Relaxed structures from a DFT study of BHF adsorbed on Ir(211)

They can include metastable forms and reference structures, such as a clean host or a free molecule. Learned potentials proposed many of the starting structures, and made any amorphous part.

A slab (BFHIr72), relaxed in rev-vdW-DF2 with the first 36 atoms held:
75
Lattice="10.5678 0 0 -2.1136 10.3543 0 0 0 25" pbc="T T F"
Ir 9.511 0.863 6
Ir 7.397 2.589 6
Ir 5.284 4.314 6
Ir 3.17 6.04 6
Ir 1.057 7.766 6
Ir -1.057 9.492 6
Ir 3.523 0 6.788
Ir 1.409 1.726 6.788
Ir -0.705 3.451 6.788
Ir 7.75 5.177 6.788
Ir 5.636 6.903 6.788
Ir 3.523 8.629 6.788
Ir 5.988 0.863 7.575
Ir 3.875 2.589 7.575
Ir 1.761 4.314 7.575
Ir -0.352 6.04 7.575
Ir 8.102 7.766 7.575
Ir 5.988 9.492 7.575
Ir 0 0 8.363
Ir 8.454 1.726 8.363
Ir 6.341 3.451 8.363
Ir 4.227 5.177 8.363
Ir 2.114 6.903 8.363
Ir 0 8.629 8.363
Ir 2.466 0.863 9.151
Ir 0.352 2.589 9.151
Ir 8.806 4.314 9.151
Ir 6.693 6.04 9.151
Ir 4.579 7.766 9.151
Ir 2.466 9.492 9.151
Ir 7.045 0 9.938
Ir 4.932 1.726 9.938
Ir 2.818 3.451 9.938
Ir 0.705 5.177 9.938
Ir -1.409 6.903 9.938
Ir 7.045 8.629 9.938
Ir 9.496 0.845 10.72
Ir 7.381 2.573 10.715
Ir 5.269 4.295 10.718
Ir 3.155 6.021 10.721
Ir 1.041 7.747 10.718
Ir -1.069 9.473 10.715
Ir 1.389 1.696 11.456
Ir 9.839 3.425 11.456
Ir 7.727 5.153 11.455
Ir 5.617 6.875 11.455
Ir 3.499 8.604 11.456
Ir 1.39 10.327 11.455
Ir 5.996 0.875 12.252
Ir 3.879 2.592 12.257
Ir 1.764 4.318 12.256
Ir -0.35 6.045 12.258
Ir 8.113 7.775 12.252
Ir 5.996 9.501 12.26
Ir 8.453 1.728 13.134
Ir 6.339 3.447 13.146
Ir 4.227 5.172 13.149
Ir 2.109 6.902 13.149
Ir -0.004 8.626 13.146
Ir -2.111 10.353 13.134
Ir 2.455 0.849 13.778
Ir 0.341 2.575 13.775
Ir 8.795 4.3 13.778
Ir 6.68 6.017 13.782
Ir 4.56 7.742 13.767
Ir 2.446 9.474 13.782
Ir 4.874 1.647 14.498
Ir 2.757 3.377 14.501
Ir 0.644 5.103 14.501
Ir 9.093 6.83 14.498
Ir 6.958 8.567 14.531
Ir 4.889 10.256 14.531
B 6.395 10 16.142
H 9.28 0.576 16.271
F 5.915 9.414 17.256

A slab (BFHIr72), relaxed in rev-vdW-DF2 with the first 36 atoms held:
75
Lattice="10.5678 0 0 -2.1136 10.3543 0 0 0 25" pbc="T T F"
Ir 9.511 0.863 6
Ir 7.397 2.589 6
Ir 5.284 4.314 6
Ir 3.17 6.04 6
Ir 1.057 7.766 6
Ir -1.057 9.492 6
Ir 3.523 0 6.788
Ir 1.409 1.726 6.788
Ir -0.705 3.451 6.788
Ir 7.75 5.177 6.788
Ir 5.636 6.903 6.788
Ir 3.523 8.629 6.788
Ir 5.988 0.863 7.575
Ir 3.875 2.589 7.575
Ir 1.761 4.314 7.575
Ir -0.352 6.04 7.575
Ir 8.102 7.766 7.575
Ir 5.988 9.492 7.575
Ir 0 0 8.363
Ir 8.454 1.726 8.363
Ir 6.341 3.451 8.363
Ir 4.227 5.177 8.363
Ir 2.114 6.903 8.363
Ir 0 8.629 8.363
Ir 2.466 0.863 9.151
Ir 0.352 2.589 9.151
Ir 8.806 4.314 9.151
Ir 6.693 6.04 9.151
Ir 4.579 7.766 9.151
Ir 2.466 9.492 9.151
Ir 7.045 0 9.938
Ir 4.932 1.726 9.938
Ir 2.818 3.451 9.938
Ir 0.705 5.177 9.938
Ir -1.409 6.903 9.938
Ir 7.045 8.629 9.938
Ir 9.496 0.843 10.718
Ir 7.386 2.569 10.707
Ir 5.271 4.296 10.718
Ir 3.154 6.026 10.707
Ir 1.04 7.749 10.719
Ir -1.076 9.468 10.716
Ir 1.385 1.698 11.461
Ir 9.846 3.429 11.452
Ir 7.725 5.143 11.46
Ir 5.608 6.867 11.462
Ir 3.501 8.608 11.453
Ir 1.386 10.328 11.461
Ir 3.865 2.592 12.238
Ir 5.99 0.877 12.256
Ir 1.77 4.319 12.257
Ir -0.334 6.04 12.262
Ir 8.107 7.768 12.257
Ir 5.988 9.501 12.257
Ir 0.001 0.003 13.146
Ir 8.439 1.731 13.137
Ir 2.127 6.896 13.131
Ir 0.002 8.63 13.144
Ir 6.341 3.468 13.22
Ir 4.249 5.191 13.207
Ir 2.45 0.846 13.779
Ir 0.313 2.556 13.77
Ir 8.809 4.298 13.78
Ir 6.721 6.071 13.783
Ir 4.568 7.776 13.781
Ir 2.45 9.46 13.775
Ir 4.868 1.669 14.501
Ir 2.777 3.385 14.529
Ir 0.649 5.094 14.518
Ir 9.124 6.838 14.501
Ir 6.996 8.58 14.503
Ir 4.861 10.293 14.498
B 4.928 3.873 14.945
H 2.002 4.592 15.611
F 5.342 4.37 16.121

A slab (BFHIr72), relaxed in rev-vdW-DF2 with the first 36 atoms held:
75
Lattice="10.5678 0 0 -2.1136 10.3543 0 0 0 25" pbc="T T F"
Ir 9.511 0.863 6
Ir 7.397 2.589 6
Ir 5.284 4.314 6
Ir 3.17 6.04 6
Ir 1.057 7.766 6
Ir -1.057 9.492 6
Ir 3.523 0 6.788
Ir 1.409 1.726 6.788
Ir -0.705 3.451 6.788
Ir 7.75 5.177 6.788
Ir 5.636 6.903 6.788
Ir 3.523 8.629 6.788
Ir 5.988 0.863 7.575
Ir 3.875 2.589 7.575
Ir 1.761 4.314 7.575
Ir -0.352 6.04 7.575
Ir 8.102 7.766 7.575
Ir 5.988 9.492 7.575
Ir 0 0 8.363
Ir 8.454 1.726 8.363
Ir 6.341 3.451 8.363
Ir 4.227 5.177 8.363
Ir 2.114 6.903 8.363
Ir 0 8.629 8.363
Ir 2.466 0.863 9.151
Ir 0.352 2.589 9.151
Ir 8.806 4.314 9.151
Ir 6.693 6.04 9.151
Ir 4.579 7.766 9.151
Ir 2.466 9.492 9.151
Ir 7.045 0 9.938
Ir 4.932 1.726 9.938
Ir 2.818 3.451 9.938
Ir 0.705 5.177 9.938
Ir -1.409 6.903 9.938
Ir 7.045 8.629 9.938
Ir 9.493 0.846 10.719
Ir 7.378 2.564 10.717
Ir 5.268 4.294 10.718
Ir 3.158 6.02 10.707
Ir 1.044 7.747 10.719
Ir -1.074 9.477 10.707
Ir 1.387 1.705 11.453
Ir 9.839 3.425 11.461
Ir 7.725 5.15 11.462
Ir 5.618 6.879 11.452
Ir 3.497 8.594 11.46
Ir 1.38 10.319 11.462
Ir -0.364 6.043 12.239
Ir 5.993 0.865 12.257
Ir 3.873 2.598 12.257
Ir 1.761 4.328 12.256
Ir 8.109 7.771 12.257
Ir 6.005 9.491 12.261
Ir 8.455 1.726 13.145
Ir 6.341 3.454 13.146
Ir 4.21 5.181 13.137
Ir -2.101 10.347 13.13
Ir 2.113 6.918 13.219
Ir 0.021 8.641 13.207
Ir 2.454 0.873 13.781
Ir 0.334 2.556 13.775
Ir 8.791 4.296 13.779
Ir 6.652 6.007 13.772
Ir 4.579 7.748 13.779
Ir 2.492 9.521 13.783
Ir 4.881 1.676 14.503
Ir 2.745 3.389 14.498
Ir 0.64 5.12 14.501
Ir 9.116 6.835 14.527
Ir 6.987 8.545 14.518
Ir 4.896 10.288 14.501
B 0.698 7.325 14.945
H 8.331 8.03 15.617
F 1.11 7.822 16.121

A slab (BFHIr72), relaxed in rev-vdW-DF2 with the first 36 atoms held:
75
Lattice="10.5678 0 0 -2.1136 10.3543 0 0 0 25" pbc="T T F"
Ir 9.511 0.863 6
Ir 7.397 2.589 6
Ir 5.284 4.314 6
Ir 3.17 6.04 6
Ir 1.057 7.766 6
Ir -1.057 9.492 6
Ir 3.523 0 6.788
Ir 1.409 1.726 6.788
Ir -0.705 3.451 6.788
Ir 7.75 5.177 6.788
Ir 5.636 6.903 6.788
Ir 3.523 8.629 6.788
Ir 5.988 0.863 7.575
Ir 3.875 2.589 7.575
Ir 1.761 4.314 7.575
Ir -0.352 6.04 7.575
Ir 8.102 7.766 7.575
Ir 5.988 9.492 7.575
Ir 0 0 8.363
Ir 8.454 1.726 8.363
Ir 6.341 3.451 8.363
Ir 4.227 5.177 8.363
Ir 2.114 6.903 8.363
Ir 0 8.629 8.363
Ir 2.466 0.863 9.151
Ir 0.352 2.589 9.151
Ir 8.806 4.314 9.151
Ir 6.693 6.04 9.151
Ir 4.579 7.766 9.151
Ir 2.466 9.492 9.151
Ir 7.045 0 9.938
Ir 4.932 1.726 9.938
Ir 2.818 3.451 9.938
Ir 0.705 5.177 9.938
Ir -1.409 6.903 9.938
Ir 7.045 8.629 9.938
Ir 9.495 0.844 10.718
Ir 7.385 2.57 10.715
Ir 5.269 4.296 10.72
Ir 3.154 6.024 10.715
Ir 1.042 7.746 10.718
Ir -1.072 9.472 10.721
Ir 1.386 1.701 11.455
Ir 9.844 3.424 11.455
Ir 7.729 5.148 11.456
Ir 5.612 6.877 11.456
Ir 3.5 8.604 11.455
Ir 1.39 10.327 11.455
Ir 5.999 0.873 12.252
Ir 3.883 2.599 12.261
Ir 1.769 4.327 12.252
Ir -0.348 6.043 12.257
Ir 8.105 7.769 12.255
Ir 5.991 9.497 12.258
Ir 8.451 1.723 13.146
Ir 6.343 3.451 13.134
Ir 4.226 5.18 13.134
Ir 2.112 6.899 13.146
Ir 0 8.624 13.15
Ir 8.45 10.353 13.149
Ir 2.447 0.839 13.766
Ir 0.333 2.572 13.782
Ir 8.796 4.301 13.778
Ir 6.682 6.027 13.776
Ir 4.568 7.752 13.778
Ir 2.453 9.469 13.782
Ir 4.844 1.663 14.532
Ir 2.774 3.353 14.533
Ir 0.647 5.099 14.498
Ir 9.099 6.829 14.501
Ir 6.985 8.555 14.501
Ir 4.866 10.282 14.498
B 4.284 3.088 16.145
H 5.05 4.022 16.274
F 3.803 2.499 17.257

A slab (BFHIr72), relaxed in rev-vdW-DF2 with the first 36 atoms held:
75
Lattice="10.5678 0 0 -2.1136 10.3543 0 0 0 25" pbc="T T F"
Ir 9.511 0.863 6
Ir 7.397 2.589 6
Ir 5.284 4.314 6
Ir 3.17 6.04 6
Ir 1.057 7.766 6
Ir -1.057 9.492 6
Ir 3.523 0 6.788
Ir 1.409 1.726 6.788
Ir -0.705 3.451 6.788
Ir 7.75 5.177 6.788
Ir 5.636 6.903 6.788
Ir 3.523 8.629 6.788
Ir 5.988 0.863 7.575
Ir 3.875 2.589 7.575
Ir 1.761 4.314 7.575
Ir -0.352 6.04 7.575
Ir 8.102 7.766 7.575
Ir 5.988 9.492 7.575
Ir 0 0 8.363
Ir 8.454 1.726 8.363
Ir 6.341 3.451 8.363
Ir 4.227 5.177 8.363
Ir 2.114 6.903 8.363
Ir 0 8.629 8.363
Ir 2.466 0.863 9.151
Ir 0.352 2.589 9.151
Ir 8.806 4.314 9.151
Ir 6.693 6.04 9.151
Ir 4.579 7.766 9.151
Ir 2.466 9.492 9.151
Ir 7.045 0 9.938
Ir 4.932 1.726 9.938
Ir 2.818 3.451 9.938
Ir 0.705 5.177 9.938
Ir -1.409 6.903 9.938
Ir 7.045 8.629 9.938
Ir 9.496 0.846 10.718
Ir 7.392 2.582 10.709
Ir 5.271 4.296 10.718
Ir 3.153 6.025 10.723
Ir 1.046 7.753 10.719
Ir -1.068 9.472 10.722
Ir 1.39 1.695 11.456
Ir 9.842 3.425 11.454
Ir 7.729 5.15 11.454
Ir 5.61 6.878 11.458
Ir 3.496 8.609 11.467
Ir 1.395 10.324 11.466
Ir 5.993 0.868 12.245
Ir 3.883 2.587 12.252
Ir 1.764 4.318 12.253
Ir -0.348 6.044 12.254
Ir 8.107 7.769 12.252
Ir 5.986 9.498 12.251
Ir -0.001 0.001 13.149
Ir 4.23 5.174 13.148
Ir 2.11 6.885 13.132
Ir -0.015 8.622 13.132
Ir 8.444 1.718 13.154
Ir 6.336 3.44 13.153
Ir 2.454 0.854 13.775
Ir 0.34 2.574 13.776
Ir 8.791 4.293 13.776
Ir 6.683 6.024 13.777
Ir 4.577 7.75 13.776
Ir 2.442 9.453 13.911
Ir 4.867 1.668 14.502
Ir 2.757 3.383 14.497
Ir 0.639 5.098 14.5
Ir 9.096 6.822 14.499
Ir 6.994 8.554 14.496
Ir 4.895 10.281 14.501
B 2.007 8.84 15.841
H 1.03 9.252 16.424
F 2.783 7.992 16.52
